Relaxed point defects in In2P3N7 (Cmc21)

Each is one defect in a periodic cell, named by the atoms that it adds and removes. Nearby atoms may have rearranged, and its site needn't be the most stable one. Unless it was free, the lattice is the bulk crystal's, which may come from another functional.

Hf in place of one In atom (HfIn15N56P24, charge +1), loosely relaxed in r2SCAN:
96
Lattice="9.9841 -3.0497 -5.0601 -9.9841 -3.0497 -5.0601 0 6.0993 -10.1202" pbc="T T T"
N -0.031 -0.658 -18.602
P -2.688 0.874 -17.777
P -0.031 0.648 -17.706
P 2.759 0.872 -17.747
N -3.038 0.387 -16.212
N 0.073 0.45 -16.158
N 2.936 0.409 -16.15
N 6.026 1.096 -15.624
N -5.959 1.185 -15.604
N -1.35 -1.689 -15.523
N 1.375 -1.748 -15.464
In 3.997 2.04 -15.285
P 7.291 2.139 -15.272
P 2.68 -0.953 -15.191
P -2.674 -0.943 -15.233
P 0.024 -0.833 -15.172
In -3.86 2.01 -15.17
P -7.237 2.201 -15.211
N -3.037 -0.448 -13.661
N 6.933 2.588 -13.684
N 0.004 -0.522 -13.615
N 3.064 -0.481 -13.617
N -6.885 2.585 -13.616
N 4.002 1.911 -13.057
N -1.35 1.643 -12.96
N 1.367 1.652 -13.006
N -3.983 1.899 -13.002
In -4.072 4.071 -12.812
In -3.964 -2.049 -12.677
P 0.016 0.752 -12.669
P -2.67 0.886 -12.68
P 2.684 0.889 -12.719
In 6.03 0.985 -12.66
In 3.975 4.045 -12.706
In -5.981 0.982 -12.632
In 4.011 -2.066 -12.528
N -3.021 0.401 -11.102
N 0.056 0.443 -11.096
N 2.991 0.445 -11.111
N 0.059 -5.445 -10.893
N -1.331 4.505 -10.556
N -3.972 -1.942 -10.51
N -5.962 1.129 -10.487
N 5.987 1.091 -10.494
N 1.401 4.508 -10.463
N 3.945 -1.939 -10.402
N -1.343 -1.703 -10.389
Hf 1.372 -3.952 -10.315
N 1.358 -1.761 -10.344
In 3.965 2.067 -10.158
In 5.963 -1.082 -10.143
In -5.948 -0.986 -10.097
P -2.681 -0.935 -10.135
P 2.73 -0.888 -10.131
P -0.031 -0.743 -10.075
In -3.931 2.041 -10.132
P 0.011 5.251 -10.045
N -3.046 -0.469 -8.567
N 3.005 -0.409 -8.56
N 0.038 -0.446 -8.527
N 1.375 -4.557 -8.191
N -1.333 -4.509 -7.96
N -3.969 -4.162 -7.957
N -5.968 -1.092 -7.953
N 6.01 -1.113 -7.977
N -3.985 1.904 -7.951
N 4.014 1.936 -7.997
N -1.365 1.674 -7.904
N 1.38 1.728 -7.904
N 8.628 -1.323 -7.799
N 3.968 -4.142 -7.728
In 4.002 -2.065 -7.706
P 7.301 -2.138 -7.616
N -8.577 -1.2 -7.576
P 0.023 0.833 -7.559
P -2.668 0.88 -7.615
P 2.689 0.949 -7.62
P -7.22 -2.095 -7.529
In -4.004 -2.002 -7.433
N 6.936 -2.598 -6.053
N -3.027 0.382 -6.055
N 3.083 0.491 -6.047
N 0.053 0.563 -5.989
N -7.045 -2.441 -5.906
N 4.03 -1.877 -5.414
N -3.834 -2.024 -5.334
N -1.234 -1.613 -5.271
N 1.421 -1.605 -5.326
P -2.614 -0.944 -5.064
P 2.746 -0.848 -5.091
In 6.022 -0.991 -5.045
P 0.081 -0.693 -5.022
N -2.968 -0.415 -3.497
N 3.056 -0.346 -3.471
N 0.165 -0.329 -3.433
P 0.007 0.882 -2.489

Hf in place of one In atom (HfIn15N56P24, charge +1), loosely relaxed in HSE06:
96
Lattice="9.9841 -3.0497 -5.0601 -9.9841 -3.0497 -5.0601 0 6.0993 -10.1202" pbc="T T T"
N -0.033 -0.644 -18.611
P -2.695 0.872 -17.773
P -0.031 0.649 -17.71
P 2.762 0.872 -17.748
N -3.045 0.395 -16.207
N 0.083 0.447 -16.17
N 2.945 0.413 -16.151
N 6.027 1.093 -15.619
N -5.968 1.18 -15.606
N -1.354 -1.671 -15.525
N 1.378 -1.732 -15.464
In 3.997 2.037 -15.284
P 7.283 2.146 -15.266
P -2.679 -0.935 -15.232
P 2.682 -0.947 -15.19
P 0.024 -0.824 -15.179
In -3.873 2.009 -15.166
P -7.24 2.2 -15.205
N -3.045 -0.452 -13.658
N 6.926 2.584 -13.678
N 0.003 -0.513 -13.629
N 3.072 -0.481 -13.616
N -6.884 2.581 -13.61
N 3.995 1.914 -13.062
N 1.367 1.64 -13.004
N -3.981 1.902 -13.006
N -1.354 1.629 -12.95
In -4.072 4.073 -12.799
In -3.974 -2.046 -12.675
P 0.016 0.746 -12.673
P -2.674 0.88 -12.677
P 2.683 0.887 -12.715
In 6.015 0.988 -12.659
In 3.981 4.047 -12.702
In -5.977 0.986 -12.63
In 4.019 -2.062 -12.53
N -3.029 0.403 -11.099
N 0.063 0.423 -11.109
N 2.982 0.455 -11.106
N 0.07 -5.443 -10.899
N -1.337 4.528 -10.554
N -3.969 -1.945 -10.517
N -5.967 1.126 -10.49
N 5.99 1.092 -10.5
N 1.398 4.52 -10.461
N 3.957 -1.915 -10.418
N -1.345 -1.693 -10.384
Hf 1.373 -3.965 -10.322
N 1.365 -1.765 -10.342
In 3.969 2.06 -10.153
In 5.968 -1.081 -10.142
In -5.94 -0.987 -10.099
P -2.683 -0.933 -10.133
P 2.734 -0.885 -10.132
P -0.026 -0.745 -10.077
In -3.941 2.036 -10.128
P 0.01 5.263 -10.046
N -3.053 -0.472 -8.567
N 3.013 -0.414 -8.558
N 0.046 -0.444 -8.537
N 1.378 -4.566 -8.196
N -1.339 -4.519 -7.955
N -3.971 -4.163 -7.963
N -5.969 -1.092 -7.961
N 6.012 -1.11 -7.982
N -3.978 1.908 -7.958
N 4.009 1.939 -8
N -1.364 1.654 -7.903
N 1.385 1.711 -7.902
N 8.624 -1.341 -7.787
N 3.969 -4.14 -7.73
In 4.004 -2.066 -7.702
P 7.294 -2.144 -7.613
N -8.572 -1.211 -7.557
P 0.026 0.823 -7.561
P -2.669 0.874 -7.614
P 2.693 0.942 -7.618
P -7.216 -2.1 -7.529
In -4.004 -2.001 -7.439
N -3.029 0.385 -6.054
N 6.925 -2.594 -6.049
N 3.09 0.493 -6.044
N 0.059 0.552 -5.997
N -7.051 -2.447 -5.907
N -3.82 -2.033 -5.35
N 4.024 -1.881 -5.422
N -1.234 -1.599 -5.256
N 1.424 -1.595 -5.317
P -2.617 -0.942 -5.062
P 2.749 -0.844 -5.088
In 6.012 -0.993 -5.045
P 0.083 -0.687 -5.018
N -2.978 -0.422 -3.493
N 3.063 -0.35 -3.47
N 0.177 -0.317 -3.438
P 0.01 0.881 -2.485

Hf in place of one In atom (HfIn15N56P24, atomic moments summing to 0.7 μB), relaxed in HSE06:
96
Lattice="9.9841 -3.0497 -5.0601 -9.9841 -3.0497 -5.0601 0 6.0993 -10.1202" pbc="T T T"
N -0.002 -0.622 -18.622
P -2.697 0.85 -17.776
P -0.025 0.662 -17.707
P 2.757 0.904 -17.728
N -3.031 0.371 -16.207
N 0.085 0.449 -16.167
N 2.934 0.423 -16.147
N 6.058 1.077 -15.639
N -5.888 1.441 -15.629
N -1.333 -1.679 -15.52
N 1.383 -1.738 -15.49
In 4.024 2.036 -15.299
P 7.308 2.129 -15.267
P -2.672 -0.966 -15.232
P 2.692 -0.956 -15.221
P 0.036 -0.831 -15.182
In -3.826 2.015 -15.177
P -7.196 2.325 -15.215
N -3.023 -0.47 -13.652
N 3.077 -0.513 -13.653
N 6.945 2.556 -13.678
N 0.025 -0.529 -13.627
N -6.882 2.641 -13.601
N 3.993 1.877 -13.12
N 1.381 1.618 -12.996
N -3.96 1.896 -13.011
N -1.338 1.61 -12.944
In -4.075 4.069 -12.809
In -3.988 -2.051 -12.685
P 0.031 0.728 -12.667
P 2.695 0.843 -12.738
P -2.664 0.863 -12.679
In -5.974 0.992 -12.698
In 5.979 0.991 -12.63
In 3.935 4.001 -12.63
In 4.02 -2.058 -12.518
N 3.009 0.339 -11.174
N -3.02 0.391 -11.097
N 0.073 0.41 -11.1
N 0.038 -5.417 -10.911
N -1.301 4.531 -10.554
N -3.964 -1.961 -10.514
N -5.961 1.131 -10.547
N 6.015 1.052 -10.483
N 1.456 4.604 -10.482
N 3.96 -1.968 -10.386
N -1.343 -1.703 -10.378
Hf 1.335 -3.936 -10.314
N 1.358 -1.778 -10.324
In 5.965 -1.087 -10.133
In -5.938 -0.978 -10.143
P -2.685 -0.947 -10.13
P 2.744 -0.914 -10.146
P -0.025 -0.756 -10.067
In -3.95 2.027 -10.137
In 3.843 2.099 -10.147
P 0.041 5.291 -10.06
N -3.053 -0.487 -8.562
N 3.006 -0.411 -8.568
N 0.042 -0.458 -8.527
N 1.375 -4.524 -8.175
N -1.344 -4.526 -7.953
N -3.975 -4.192 -7.969
N -5.983 -1.074 -7.995
N 5.998 -1.12 -7.966
N -3.98 1.899 -7.967
N -1.365 1.642 -7.905
N 1.381 1.702 -7.891
N 4.015 1.923 -7.918
N 8.601 -1.33 -7.802
N 3.976 -4.117 -7.685
In 3.991 -2.05 -7.696
P 7.281 -2.148 -7.611
N -8.605 -1.185 -7.596
P 0.023 0.813 -7.556
P -2.675 0.868 -7.618
P 2.692 0.934 -7.6
P -7.239 -2.058 -7.541
In -4.038 -2.024 -7.45
N -3.023 0.39 -6.056
N 6.93 -2.608 -6.046
N 0.054 0.541 -5.992
N 3.062 0.477 -6.02
N -7.096 -2.304 -5.893
N -3.808 -2.025 -5.363
N 4.016 -1.878 -5.412
N -1.235 -1.604 -5.254
N 1.418 -1.606 -5.284
P -2.616 -0.935 -5.072
P 2.743 -0.851 -5.054
In 5.996 -1.011 -5.04
P 0.08 -0.694 -5.007
N -2.98 -0.422 -3.5
N 0.154 -0.312 -3.43
N 3.053 -0.349 -3.436
P -0.008 0.901 -2.495
